Relaxed structures: P-4m2 AlGaAs2(112) [zincblende (110)] on P-3m1 SnSe2(0001)

3 cells of AlGaAs2(112) on 11 of SnSe2(0001), with [20-1] along [5-4-10]; the film is strained by +4.8% and −1.5% in the plane and −0.2% along its normal. The learned potential PET-MAD placed the film on the substrate, for up to three pairs of terminations. DFT then relaxed up to 6 Å on each side of the interface, with the rest of the substrate held and the rest of the film rigid, and the same atoms of each slab alone.

The interface (33 Al, 66 As, 33 Ga, 88 Se and 44 Sn atoms), relaxed in r2SCAN+rVV10:
264
Lattice="-1.9172 9.9623 0 -13.4208 -3.3208 0 0 0 57.6" pbc="T T F"
Se -11.496 -2.209 6.746
Se -13.413 1.112 6.746
Se -9.579 1.112 6.746
Se -5.744 1.112 6.746
Se -1.91 1.112 6.746
Se -11.496 4.433 6.746
Se -7.661 4.433 6.746
Se -3.827 4.433 6.746
Se -9.579 7.754 6.746
Se -5.744 7.754 6.746
Se -1.91 7.754 6.746
Sn -13.413 -3.318 8.314
Sn -11.496 0.003 8.314
Sn -7.661 0.003 8.314
Sn -3.827 0.003 8.314
Sn -13.413 3.324 8.314
Sn -9.578 3.324 8.314
Sn -5.744 3.324 8.314
Sn -1.909 3.324 8.314
Sn -11.496 6.645 8.314
Sn -7.661 6.645 8.314
Sn -3.827 6.645 8.314
Se -13.416 -1.104 9.887
Se -9.581 -1.104 9.887
Se -5.747 -1.104 9.887
Se -11.499 2.217 9.887
Se -7.664 2.217 9.887
Se -3.83 2.217 9.887
Se -13.416 5.537 9.887
Se -9.581 5.537 9.887
Se -5.747 5.537 9.887
Se -1.912 5.537 9.887
Se -3.83 8.858 9.887
Se -11.504 -2.214 12.92
Se -13.421 1.107 12.92
Se -9.586 1.107 12.92
Se -5.752 1.107 12.92
Se -1.917 1.107 12.92
Se -11.504 4.428 12.92
Se -7.669 4.428 12.92
Se -3.834 4.428 12.92
Se -9.586 7.748 12.92
Se -5.752 7.748 12.92
Se -1.917 7.748 12.92
Sn -11.504 0 14.496
Sn -7.669 0 14.496
Sn -3.834 0 14.496
Sn 0 0 14.496
Sn -13.421 3.321 14.496
Sn -9.586 3.321 14.496
Sn -5.752 3.321 14.496
Sn -1.917 3.321 14.496
Sn -11.504 6.642 14.496
Sn -7.669 6.642 14.496
Sn -3.834 6.642 14.496
Se -13.421 -1.107 16.071
Se -9.586 -1.107 16.071
Se -5.752 -1.107 16.071
Se -11.504 2.214 16.071
Se -7.669 2.214 16.071
Se -3.834 2.214 16.071
Se -13.421 5.535 16.071
Se -9.586 5.535 16.071
Se -5.752 5.535 16.071
Se -1.917 5.535 16.071
Se -3.834 8.855 16.071
Se -11.504 -2.214 19.14
Se -13.421 1.107 19.14
Se -9.586 1.107 19.14
Se -5.752 1.107 19.14
Se -1.917 1.107 19.14
Se -11.504 4.428 19.14
Se -7.669 4.428 19.14
Se -3.834 4.428 19.14
Se -9.586 7.748 19.14
Se -5.752 7.748 19.14
Se -1.917 7.748 19.14
Sn -11.504 0 20.716
Sn -7.669 0 20.716
Sn -3.834 0 20.716
Sn 0 0 20.716
Sn -13.421 3.321 20.716
Sn -9.586 3.321 20.716
Sn -5.752 3.321 20.716
Sn -1.917 3.321 20.716
Sn -11.504 6.642 20.716
Sn -7.669 6.642 20.716
Sn -3.834 6.642 20.716
Se -13.421 -1.107 22.291
Se -9.586 -1.107 22.291
Se -5.752 -1.107 22.291
Se -11.504 2.214 22.291
Se -7.669 2.214 22.291
Se -3.834 2.214 22.291
Se -13.421 5.535 22.291
Se -9.586 5.535 22.291
Se -5.752 5.535 22.291
Se -1.917 5.535 22.291
Se -3.834 8.855 22.291
Se -11.494 -2.274 25.09
Se -1.99 7.607 25.11
Se -9.568 1 25.194
Se -2.026 1.211 25.322
Se -11.687 4.49 25.319
Se -13.583 1.136 25.365
Se -7.559 4.584 25.388
Se -5.915 7.811 25.434
Se -4.01 4.266 25.467
Se -9.79 7.859 25.523
Se -5.985 1.137 25.615
Sn -1.943 9.932 26.493
Sn -9.677 3.311 26.553
Sn -11.588 -0.027 26.656
Sn -3.855 6.593 26.713
Sn -7.897 6.731 26.908
Sn -13.578 3.331 26.955
Sn -11.728 6.642 26.996
Sn -3.886 0.044 27.05
Sn -1.977 3.339 27.073
Sn -7.915 0.082 27.203
Sn -5.912 3.281 27.161
Se -13.491 -1.347 28.433
Se -13.795 5.624 28.436
Se -11.62 2.204 28.455
Se -3.729 8.57 28.456
Se -9.776 5.571 28.553
Se -2.145 5.598 28.564
Se -6.038 5.737 28.611
Se -10.033 -1.037 28.708
Se -5.957 -1.01 28.788
Se -8.124 2.483 28.751
Se -4.093 2.424 28.932
As -14.154 0.831 30.837
Al -12.141 2.2 30.843
As -12.47 4.626 30.847
Al -3.665 7.968 30.836
As -8.773 -1.557 30.935
Al -6.694 -0.271 30.942
As -2.381 0.364 30.873
Ga -10.447 5.955 30.914
As -5.327 6.044 30.898
Ga -0.401 1.76 31.002
As -7 2.184 30.976
Ga -4.936 3.543 30.967
As -10.629 1.534 32.702
As -12.236 -2.308 32.756
Al -10.209 -0.915 32.804
Ga -8.556 2.865 32.781
Ga -13.672 5.212 32.842
As -8.96 5.331 32.754
Al -6.924 6.721 32.777
As -2.314 7.142 32.764
As -5.38 -0.784 32.898
Al -1.828 4.686 32.881
Ga -3.373 0.705 32.992
As -3.784 3.157 33.028
Al -13.472 -1.735 34.804
As -8.865 -1.54 34.784
Ga -6.801 -0.176 34.82
As -13.927 0.73 34.839
Ga -11.87 2.113 34.785
As -7.255 2.307 34.801
As -12.346 4.577 34.819
Al -10.288 5.957 34.782
As -5.63 6.214 34.804
Ga -3.573 7.638 34.81
As -2.055 0.126 34.92
Al -5.242 3.759 34.863
As -12.194 -2.36 36.809
Ga -10.137 -0.959 36.814
As -5.478 -0.701 36.817
Al -3.432 0.709 36.811
As -10.59 1.512 36.817
Al -8.545 2.923 36.811
As -3.885 3.175 36.809
Ga -1.829 4.576 36.814
Al -13.657 5.137 36.811
As -8.998 5.389 36.809
Ga -6.941 6.79 36.814
As -2.282 7.047 36.817
Ga -13.489 -1.782 38.812
As -8.83 -1.524 38.815
Al -6.784 -0.114 38.809
As -2.125 0.138 38.807
As -13.942 0.69 38.815
Al -11.897 2.1 38.809
As -7.238 2.352 38.807
Ga -5.181 3.753 38.812
As -12.35 4.566 38.807
Ga -10.293 5.967 38.812
As -5.634 6.224 38.815
Al -3.589 7.634 38.809
As -12.182 -2.347 40.813
Al -10.136 -0.937 40.807
As -5.477 -0.685 40.804
Ga -3.42 0.716 40.81
As -10.59 1.529 40.804
Ga -8.533 2.93 40.81
As -3.874 3.187 40.813
Al -1.828 4.597 40.807
Ga -13.646 5.144 40.81
As -8.987 5.401 40.813
Al -6.941 6.811 40.807
As -2.282 7.063 40.804
Al -13.489 -1.76 42.804
As -8.829 -1.508 42.802
Ga -6.773 -0.107 42.808
As -2.114 0.15 42.81
As -13.942 0.706 42.802
Ga -11.885 2.107 42.808
As -7.226 2.364 42.81
Al -5.181 3.774 42.804
As -12.339 4.578 42.81
Al -10.293 5.988 42.804
As -5.634 6.24 42.802
Ga -3.577 7.641 42.808
As -12.182 -2.331 44.8
Ga -10.125 -0.93 44.805
As -5.466 -0.673 44.808
Al -3.42 0.737 44.802
As -10.578 1.541 44.808
Al -8.533 2.951 44.802
As -3.874 3.203 44.8
Ga -1.817 4.604 44.805
Al -13.646 5.165 44.802
As -8.986 5.417 44.8
Ga -6.929 6.818 44.805
As -2.27 7.076 44.808
Ga -13.497 -1.748 46.787
As -8.85 -1.489 46.826
Al -6.787 -0.097 46.782
As -2.132 0.158 46.801
As -13.962 0.724 46.826
Al -11.9 2.117 46.782
As -7.245 2.371 46.801
Ga -5.189 3.787 46.787
As -12.357 4.585 46.801
Ga -10.302 6 46.787
As -5.654 6.259 46.826
Al -3.592 7.652 46.782
As -12.174 -2.342 48.794
As -5.465 -0.682 48.776
As -10.578 1.532 48.776
As -3.866 3.192 48.794
As -8.979 5.406 48.794
As -2.27 7.066 48.776
Al -10.128 -0.938 48.885
Ga -3.408 0.725 48.859
Ga -8.52 2.938 48.859
Al -1.82 4.596 48.885
Ga -13.633 5.152 48.859
Al -6.933 6.81 48.885
Ga -7.149 0.073 50.353
Al -0.447 1.714 50.363
Ga -12.261 2.287 50.353
Al -5.56 3.928 50.363
Al -10.673 6.142 50.363
Ga -3.953 7.821 50.353
As -8.983 -1.439 50.997
As -2.303 0.224 51.007
As -14.096 0.775 50.997
As -7.416 2.438 51.007
As -12.529 4.652 51.007
As -5.788 6.309 50.997

The strained slab of P-4m2 AlGaAs2(112) [zincblende (110)] alone (33 Al, 66 As and 33 Ga atoms), relaxed in r2SCAN+rVV10:
132
Lattice="-1.9172 9.9623 0 -13.4208 -3.3208 0 0 0 33.6" pbc="T T F"
As -9.061 -1.469 6.61
As -2.373 0.207 6.601
As -14.173 0.745 6.61
As -7.487 2.421 6.601
As -12.6 4.635 6.601
As -5.866 6.279 6.61
Al -7.236 0.048 7.265
Ga -0.523 1.691 7.256
Al -12.348 2.262 7.264
Ga -5.636 3.904 7.256
Ga -10.749 6.118 7.256
Al -4.041 7.796 7.265
Al -10.199 -0.955 8.726
Ga -3.485 0.698 8.747
Ga -8.598 2.912 8.747
Al -1.891 4.58 8.726
Ga -13.71 5.126 8.747
Al -7.004 6.793 8.726
As -12.249 -2.366 8.828
As -5.54 -0.703 8.818
As -10.653 1.511 8.819
As -3.941 3.168 8.828
As -9.053 5.382 8.828
As -2.345 7.046 8.819
Al -13.576 -1.773 10.824
As -8.932 -1.519 10.784
Ga -6.867 -0.122 10.829
As -2.208 0.139 10.798
As -14.045 0.695 10.785
Ga -11.98 2.092 10.829
As -7.321 2.353 10.798
Al -5.269 3.762 10.824
As -12.433 4.567 10.798
Al -10.381 5.976 10.824
As -5.737 6.229 10.785
Ga -3.672 7.627 10.829
As -12.267 -2.363 12.801
Ga -10.21 -0.962 12.806
As -5.551 -0.704 12.809
Al -3.505 0.706 12.803
As -10.663 1.51 12.809
Al -8.618 2.92 12.803
As -3.958 3.172 12.801
Ga -1.901 4.573 12.806
Al -13.73 5.134 12.803
As -9.071 5.386 12.801
Ga -7.014 6.787 12.806
As -2.355 7.044 12.809
Ga -13.562 -1.785 14.804
As -8.903 -1.527 14.807
Al -6.857 -0.117 14.801
As -2.198 0.135 14.799
As -14.015 0.686 14.807
Al -11.97 2.097 14.801
As -7.311 2.349 14.799
Ga -5.254 3.75 14.804
As -12.423 4.562 14.799
Ga -10.366 5.964 14.804
As -5.707 6.221 14.807
Al -3.662 7.631 14.801
As -12.255 -2.351 16.805
Al -10.21 -0.94 16.799
As -5.55 -0.688 16.797
Ga -3.493 0.713 16.802
As -10.663 1.526 16.797
Ga -8.606 2.927 16.802
As -3.947 3.184 16.805
Al -1.901 4.595 16.799
Ga -13.719 5.141 16.802
As -9.06 5.398 16.805
Al -7.014 6.808 16.799
As -2.355 7.06 16.797
Al -13.562 -1.763 18.797
As -8.902 -1.511 18.795
Ga -6.846 -0.11 18.8
As -2.187 0.147 18.803
As -14.015 0.702 18.795
Ga -11.958 2.104 18.8
As -7.299 2.361 18.803
Al -5.254 3.771 18.797
As -12.412 4.575 18.803
Al -10.366 5.985 18.797
As -5.707 6.237 18.795
Ga -3.65 7.638 18.8
As -12.255 -2.334 20.793
Ga -10.198 -0.933 20.798
As -5.539 -0.676 20.801
Al -3.493 0.734 20.795
As -10.651 1.538 20.801
Al -8.606 2.948 20.795
As -3.947 3.2 20.793
Ga -1.89 4.601 20.798
Al -13.719 5.162 20.795
As -9.059 5.414 20.793
Ga -7.002 6.815 20.798
As -2.343 7.073 20.801
Ga -13.57 -1.751 22.779
As -8.923 -1.492 22.818
Al -6.86 -0.1 22.774
As -2.205 0.155 22.794
As -14.035 0.721 22.818
Al -11.973 2.114 22.774
As -7.318 2.368 22.794
Ga -5.262 3.784 22.779
As -12.43 4.582 22.794
Ga -10.375 5.997 22.779
As -5.727 6.256 22.818
Al -3.665 7.649 22.774
As -12.247 -2.345 24.787
As -5.538 -0.685 24.768
As -10.651 1.529 24.768
As -3.939 3.189 24.787
As -9.052 5.403 24.787
As -2.343 7.063 24.768
Al -10.201 -0.942 24.878
Ga -3.481 0.722 24.852
Ga -8.593 2.935 24.852
Al -1.893 4.593 24.878
Ga -13.706 5.149 24.852
Al -7.006 6.807 24.878
Ga -7.222 0.07 26.345
Ga -12.335 2.284 26.345
Ga -4.026 7.818 26.345
Al -0.52 1.711 26.355
Al -5.633 3.925 26.355
Al -10.746 6.139 26.355
As -9.056 -1.442 26.989
As -2.376 0.221 26.999
As -14.169 0.772 26.989
As -7.489 2.435 26.999
As -12.602 4.649 26.999
As -5.861 6.306 26.989
